Relaxed structures: R-3m Bi(0001) on Pa-3 SrN2O6(110)

10 cells of Bi(0001) on 2 of SrN2O6(110), with [10-10] along [001]; the film is strained by −1.9% and −3.9% in the plane and +4.5% along its normal. The learned potential PET-MAD placed the film on the substrate, for up to three pairs of terminations. DFT then relaxed up to 6 Å on each side of the interface, with the rest of the substrate held and the rest of the film rigid, and the same atoms of each slab alone.

The interface (Bi60N56O168Sr28), relaxed in r2SCAN+rVV10:
312
Lattice="7.684 0 0 0 21.7337 0 0 0 46.08" pbc="T T F"
O 0.9 1.478 7.023
O 1.014 3.648 7.008
O 0.9 12.345 7.023
O 1.014 14.515 7.008
N 0.66 2.595 7.519
N 0.66 13.461 7.519
O 5.483 4.464 7.883
O 2.029 6.679 7.856
O 5.483 15.331 7.883
O 2.029 17.546 7.856
O 7.678 2.624 8.618
O 7.231 8.346 8.614
O 7.678 13.491 8.618
O 7.231 19.213 8.614
O 4.092 3.133 8.899
N 5.054 3.917 8.908
Sr 0.042 5.324 8.923
N 2.544 7.091 8.906
O 3.641 7.663 8.928
O 4.092 14 8.899
N 5.054 14.784 8.908
Sr 0.042 16.191 8.923
N 2.544 17.958 8.906
O 3.641 18.53 8.928
Sr 0 0.117 9.037
Sr 0 10.984 9.037
N 6.407 8.258 9.558
N 6.407 19.124 9.558
O 5.633 4.154 10.023
O 1.929 6.908 10.013
O 5.847 9.307 9.995
O 5.633 15.021 10.023
O 1.929 17.775 10.013
O 5.847 20.174 9.995
O 6.136 7.158 10.071
O 2.085 9.839 10.088
O 6.136 18.024 10.071
O 2.085 20.706 10.088
O 2.186 1.137 10.164
O 2.186 12.004 10.164
N 2.64 0.019 10.507
O 5.924 1.325 10.521
N 2.64 10.886 10.507
O 5.924 12.191 10.521
O 1.716 4.021 10.557
O 1.716 14.888 10.557
O 3.62 10.813 11.259
O 3.62 21.68 11.259
Sr 3.85 2.792 11.54
Sr 3.814 8.134 11.526
Sr 3.85 13.659 11.54
Sr 3.814 19.001 11.526
N 6.424 1.024 11.625
N 1.194 4.406 11.632
O 0.171 5.118 11.606
N 6.424 11.891 11.625
N 1.194 15.273 11.632
O 0.171 15.985 11.606
O 7.465 0.32 11.662
O 7.465 11.186 11.662
O 4.017 5.526 11.868
O 4.017 16.392 11.868
N 5.035 5.48 12.595
N 5.035 16.347 12.595
O 5.897 1.418 12.677
O 1.699 4.075 12.723
O 5.897 12.285 12.677
O 1.699 14.941 12.723
O 5.612 6.539 12.927
O 1.64 9.26 12.927
O 5.612 17.406 12.927
O 1.64 20.127 12.927
O 5.477 4.377 12.986
O 1.758 7.095 12.952
O 5.477 15.244 12.986
O 1.758 17.962 12.952
O 5.518 9.514 13.214
O 5.518 20.381 13.214
O 2.098 1.304 13.262
N 1.195 8.15 13.302
O 2.098 12.171 13.262
N 1.195 19.017 13.302
O 0.168 8.102 14.029
O 0.168 18.969 14.029
Sr 0 0 14.328
N 2.646 1.691 14.328
O 3.674 2.418 14.279
Sr 0 5.433 14.328
N 5.037 9.176 14.328
Sr 0 10.867 14.328
N 2.646 12.557 14.328
O 3.674 13.285 14.279
Sr 0 16.3 14.328
N 5.037 20.043 14.328
O 4.011 8.449 14.376
O 4.011 19.316 14.376
O 7.516 2.765 14.626
O 7.516 13.632 14.626
O 2.166 1.352 15.442
N 6.488 2.717 15.354
O 5.586 9.563 15.393
O 2.166 12.219 15.442
N 6.488 13.584 15.354
O 5.586 20.43 15.393
O 2.098 4.368 15.632
O 2.098 15.235 15.632
O 6.008 1.603 15.692
O 5.94 3.783 15.74
O 2.166 6.548 15.68
O 6.008 12.47 15.692
O 5.94 14.649 15.74
O 2.166 17.414 15.68
O 6.008 6.798 15.93
O 6.008 17.665 15.93
N 2.646 5.433 16.018
O 1.744 9.454 15.979
N 2.646 16.3 16.018
O 1.744 20.321 15.979
O 3.674 5.385 16.746
O 3.674 16.252 16.746
Sr 3.842 2.717 17.044
N 6.488 6.46 17.044
Sr 3.842 8.15 17.044
N 1.195 9.841 17.044
O 0.168 10.568 16.996
Sr 3.842 13.584 17.044
N 6.488 17.326 17.044
Sr 3.842 19.017 17.044
N 1.195 20.708 17.044
O 0.168 21.435 16.996
O 7.516 5.732 17.093
O 7.516 16.599 17.093
O 4.011 0.048 17.343
O 4.011 10.915 17.343
N 5.037 0 18.07
O 5.94 6.846 18.11
N 5.037 10.867 18.07
O 5.94 17.713 18.11
O 1.676 9.502 18.159
O 1.676 20.369 18.159
O 1.744 1.651 18.349
O 1.744 12.518 18.349
O 1.676 3.831 18.397
O 5.518 9.753 18.409
O 1.676 14.698 18.397
O 5.518 20.62 18.409
O 5.586 1.066 18.457
O 5.586 11.933 18.457
O 5.518 4.081 18.647
O 5.518 14.948 18.647
N 1.195 2.717 18.735
O 2.098 6.737 18.695
N 1.195 13.584 18.735
O 2.098 17.604 18.695
O 0.168 2.668 19.463
O 0.168 13.535 19.463
O 3.674 7.852 19.713
O 3.674 18.718 19.713
Sr 0 0 19.761
O 4.011 3.015 19.809
N 5.037 3.743 19.761
Sr 0 5.433 19.761
N 2.646 7.124 19.761
Sr 0 10.867 19.761
O 4.011 13.882 19.809
N 5.037 14.61 19.761
Sr 0 16.3 19.761
N 2.646 17.991 19.761
O 7.516 8.198 20.06
O 7.516 19.065 20.06
O 5.586 4.129 20.827
N 6.488 8.15 20.787
O 5.586 14.996 20.827
N 6.488 19.017 20.787
O 2.175 6.783 20.868
O 2.174 17.651 20.868
O 2.19 1.055 21.094
O 5.925 9.204 21.144
O 2.075 9.762 21.13
O 2.211 11.924 21.082
O 6.028 17.909 21.149
O 6.033 7.044 21.157
O 5.928 20.071 21.157
O 2.059 20.625 21.16
O 5.972 1.354 21.337
O 5.968 12.217 21.344
O 1.751 4.018 21.427
O 1.759 14.886 21.424
N 2.653 10.819 21.467
N 2.639 21.686 21.481
O 3.673 10.772 22.194
O 3.667 21.646 22.197
N 6.458 1.007 22.433
N 6.473 11.878 22.434
O 0.249 16.06 22.447
O 7.486 0.29 22.463
Sr 3.818 2.662 22.514
N 1.25 4.444 22.485
O 0.24 5.191 22.451
Sr 3.874 8.146 22.534
O 7.512 11.181 22.45
Sr 3.831 13.53 22.497
N 1.258 15.311 22.483
Sr 3.874 19.021 22.572
O 4.07 5.477 22.8
O 4.059 16.352 22.781
O 5.921 1.37 23.503
N 5.072 5.399 23.537
O 5.939 12.236 23.508
N 5.072 16.267 23.499
O 1.749 4.126 23.59
O 1.754 14.993 23.588
O 5.557 4.282 23.829
O 5.564 15.151 23.776
O 1.642 9.153 23.913
O 2.048 1.27 24.017
O 5.604 6.447 23.989
O 5.737 9.383 24.025
O 2.083 12.16 24.007
O 5.612 17.312 23.951
O 1.688 20.015 23.977
O 1.872 7.011 24.106
O 1.879 17.856 24.102
O 5.642 20.277 24.118
N 1.312 18.923 24.45
N 1.306 8.08 24.45
Sr 7.651 0.03 25.077
N 2.626 1.501 25.129
Sr 0.018 5.369 25.103
N 5.135 9.245 25.14
Sr 0.018 10.912 25.075
N 2.679 12.372 25.112
O 3.633 13.165 25.141
Sr 7.674 16.207 25.087
O 3.574 2.299 25.165
O 4.05 8.643 25.159
O 0.401 8.052 25.321
O 0.363 18.886 25.271
O 4.114 19.327 25.32
N 5.16 19.981 25.265
O 7.646 2.777 25.36
O 7.658 13.667 25.386
O 2.274 11.775 26.131
O 2.206 0.915 26.151
N 6.656 2.771 26.162
O 5.652 9.718 26.17
N 6.646 13.611 26.162
O 5.766 20.365 26.285
O 6.151 1.695 26.5
O 6.102 14.674 26.52
O 6.269 3.868 26.627
O 6.271 12.502 26.576
Bi 4.182 8.455 28.812
Bi 4.178 12.835 28.832
Bi 4.25 17.167 28.823
Bi 4.13 4.081 28.882
Bi 0.385 6.241 28.876
Bi 0.379 10.645 28.899
Bi 0.434 19.357 28.869
Bi 4.21 21.529 28.861
Bi 0.466 15.044 28.964
Bi 0.439 1.936 29.058
Bi 5.469 6.278 30.484
Bi 1.658 8.443 30.519
Bi 5.468 10.639 30.489
Bi 5.513 14.993 30.511
Bi 5.537 19.345 30.488
Bi 5.478 1.947 30.574
Bi 1.69 12.796 30.581
Bi 1.749 17.229 30.572
Bi 1.726 21.462 30.631
Bi 1.669 4.159 30.66
Bi 2.962 1.949 33.132
Bi 6.797 4.125 33.13
Bi 2.969 6.303 33.136
Bi 6.801 8.471 33.123
Bi 2.962 10.641 33.129
Bi 6.8 12.815 33.124
Bi 2.965 14.989 33.128
Bi 6.804 17.163 33.123
Bi 2.973 19.337 33.142
Bi 6.801 21.51 33.126
Bi 0.41 1.95 34.793
Bi 4.252 4.124 34.793
Bi 0.41 6.297 34.793
Bi 4.252 8.47 34.793
Bi 0.41 10.644 34.793
Bi 4.252 12.817 34.793
Bi 0.41 14.991 34.793
Bi 4.252 17.164 34.793
Bi 0.41 19.337 34.793
Bi 4.252 21.511 34.793
Bi 5.579 1.948 37.416
Bi 1.737 4.122 37.416
Bi 5.579 6.295 37.416
Bi 1.737 8.468 37.416
Bi 5.579 10.642 37.416
Bi 1.737 12.815 37.416
Bi 5.579 14.988 37.416
Bi 1.737 17.162 37.416
Bi 5.579 19.335 37.416
Bi 1.737 21.509 37.416
Bi 3.033 1.949 39.081
Bi 6.875 4.122 39.081
Bi 3.033 6.296 39.081
Bi 6.875 8.469 39.081
Bi 3.033 10.643 39.081
Bi 6.875 12.816 39.081
Bi 3.033 14.989 39.081
Bi 6.875 17.163 39.081
Bi 3.033 19.336 39.081
Bi 6.875 21.509 39.081

The strained slab of R-3m Bi(0001) alone (Bi60), relaxed in r2SCAN+rVV10:
60
Lattice="7.684 0 0 0 21.7337 0 0 0 24" pbc="T T F"
Bi 0.415 1.946 6.899
Bi 4.257 4.12 6.899
Bi 0.415 6.293 6.899
Bi 4.257 8.466 6.9
Bi 0.415 10.641 6.9
Bi 4.257 12.814 6.9
Bi 0.415 14.988 6.899
Bi 4.256 17.162 6.899
Bi 0.415 19.335 6.899
Bi 4.258 21.508 6.899
Bi 5.545 1.948 8.567
Bi 1.703 4.119 8.567
Bi 5.546 6.293 8.567
Bi 1.703 8.467 8.567
Bi 5.545 10.64 8.568
Bi 1.703 12.814 8.567
Bi 5.545 14.989 8.567
Bi 1.702 17.162 8.567
Bi 5.545 19.334 8.567
Bi 1.704 21.508 8.567
Bi 3.019 1.948 11.167
Bi 6.861 4.121 11.167
Bi 3.019 6.294 11.167
Bi 6.861 8.468 11.167
Bi 3.019 10.641 11.167
Bi 6.861 12.815 11.166
Bi 3.019 14.988 11.167
Bi 6.861 17.162 11.167
Bi 3.019 19.335 11.167
Bi 6.861 21.508 11.167
Bi 0.467 1.948 12.83
Bi 4.309 4.121 12.83
Bi 0.467 6.295 12.83
Bi 4.309 8.468 12.83
Bi 0.467 10.641 12.83
Bi 4.309 12.815 12.83
Bi 0.467 14.988 12.83
Bi 4.309 17.162 12.83
Bi 0.467 19.335 12.83
Bi 4.309 21.508 12.83
Bi 5.636 1.946 15.454
Bi 1.794 4.119 15.454
Bi 5.636 6.293 15.454
Bi 1.794 8.466 15.454
Bi 5.636 10.639 15.454
Bi 1.794 12.813 15.454
Bi 5.636 14.986 15.454
Bi 1.794 17.159 15.454
Bi 5.636 19.333 15.454
Bi 1.794 21.506 15.454
Bi 3.091 1.947 17.119
Bi 6.932 4.12 17.119
Bi 3.091 6.293 17.119
Bi 6.932 8.467 17.119
Bi 3.091 10.64 17.119
Bi 6.932 12.814 17.119
Bi 3.091 14.987 17.119
Bi 6.932 17.16 17.119
Bi 3.091 19.334 17.119
Bi 6.932 21.507 17.119
